Relaxed crystal structures

Co7Ga (Fm-3m), relaxed in r2SCAN:
{"group": "Fm-3m", "cell": {"a": 7.099}, "sites": [["Ga", "4a", 0, 0, 0], ["Co", "4b", 0.5, 0.5, 0.5], ["Co", "24d", 0, 0.25, 0.25]]}

Mn32Co31 (Im-3m), relaxed in r2SCAN:
{"group": "Im-3m", "cell": {"a": 11.344}, "sites": [["Mn", "16f", 0.1209, 0.1209, 0.1209], ["Mn", "48k", 0.1254, 0.1254, 0.3748], ["Co", "6b", 0, 0.5, 0.5], ["Co", "8c", 0.25, 0.25, 0.25], ["Co", "12d", 0.25, 0, 0.5], ["Co", "12e", 0.2542, 0, 0], ["Co", "24h", 0, 0.2495, 0.2495]]}

Mn20Co59 (I-4), relaxed in r2SCAN:
{"group": "I-4", "cell": {"a": 12.7, "c": 11.356}, "sites": [["Mn", "8g", 0.1363, 0.0453, 0.1135], ["Mn", "8g", 0.3491, 0.4499, 0.1254], ["Mn", "8g", 0.4495, 0.15, 0.1256], ["Mn", "8g", 0.0491, 0.3502, 0.1251], ["Mn", "8g", 0.2498, 0.7493, 0.1261], ["Co", "8g", 0.9497, 0.1508, 0.1253], ["Co", "8g", 0.1504, 0.5506, 0.1248], ["Co", "8g", 0.6505, 0.0508, 0.1258], ["Co", "8g", 0.25, 0.2496, 0.1252], ["Co", "8g", 0.5499, 0.3502, 0.126], ["Co", "2b", 0, 0, 0.5], ["Co", "2c", 0, 0.5, 0.25], ["Co", "2d", 0, 0.5, 0.75], ["Co", "4e", 0, 0, 0.2544], ["Co", "4f", 0, 0.5, -0.0006], ["Co", "8g", 0.1022, 0.2038, -0.0003], ["Co", "8g", 0.1003, 0.1987, 0.2487], ["Co", "8g", 0.1001, 0.1999, 0.5001], ["Co", "8g", 0.0991, 0.1997, 0.7508], ["Co", "8g", 0.2989, 0.0996, 0.0013], ["Co", "8g", 0.2965, 0.0986, 0.2471], ["Co", "8g", 0.2998, 0.0996, 0.4993], ["Co", "8g", 0.3011, 0.1003, 0.7491]]}

Co11Ga (P4/mmm), relaxed in r2SCAN:
{"group": "P4/mmm", "cell": {"a": 3.538, "c": 10.619}, "sites": [["Ga", "1a", 0, 0, 0], ["Co", "1c", 0.5, 0.5, 0], ["Co", "4i", 0, 0.5, 0.1741], ["Co", "2g", 0, 0, 0.3349], ["Co", "2h", 0.5, 0.5, 0.3365], ["Co", "2e", 0, 0.5, 0.5]]}

Co5Ga (P4/mmm), relaxed in r2SCAN:
{"group": "P4/mmm", "cell": {"a": 3.569, "c": 10.684}, "sites": [["Co", "2f", 0, 0.5, 0], ["Ga", "2g", 0, 0, 0.1699], ["Co", "2h", 0.5, 0.5, 0.1705], ["Co", "4i", 0, 0.5, 0.3409], ["Co", "1b", 0, 0, 0.5], ["Co", "1d", 0.5, 0.5, 0.5]]}

Co11Ga (P-3m1), relaxed in r2SCAN:
{"group": "P-3m1", "cell": {"a": 4.993, "c": 12.139}, "sites": [["Ga", "2d", "1/3", "2/3", 0.0838], ["Co", "6i", 0.8348, 0.1652, 0.0876], ["Co", "2d", "2/3", "1/3", 0.255], ["Co", "6i", 0.1665, 0.8335, 0.2552], ["Co", "2d", "1/3", "2/3", 0.4173], ["Co", "6i", 0.8336, 0.1664, 0.4156]]}
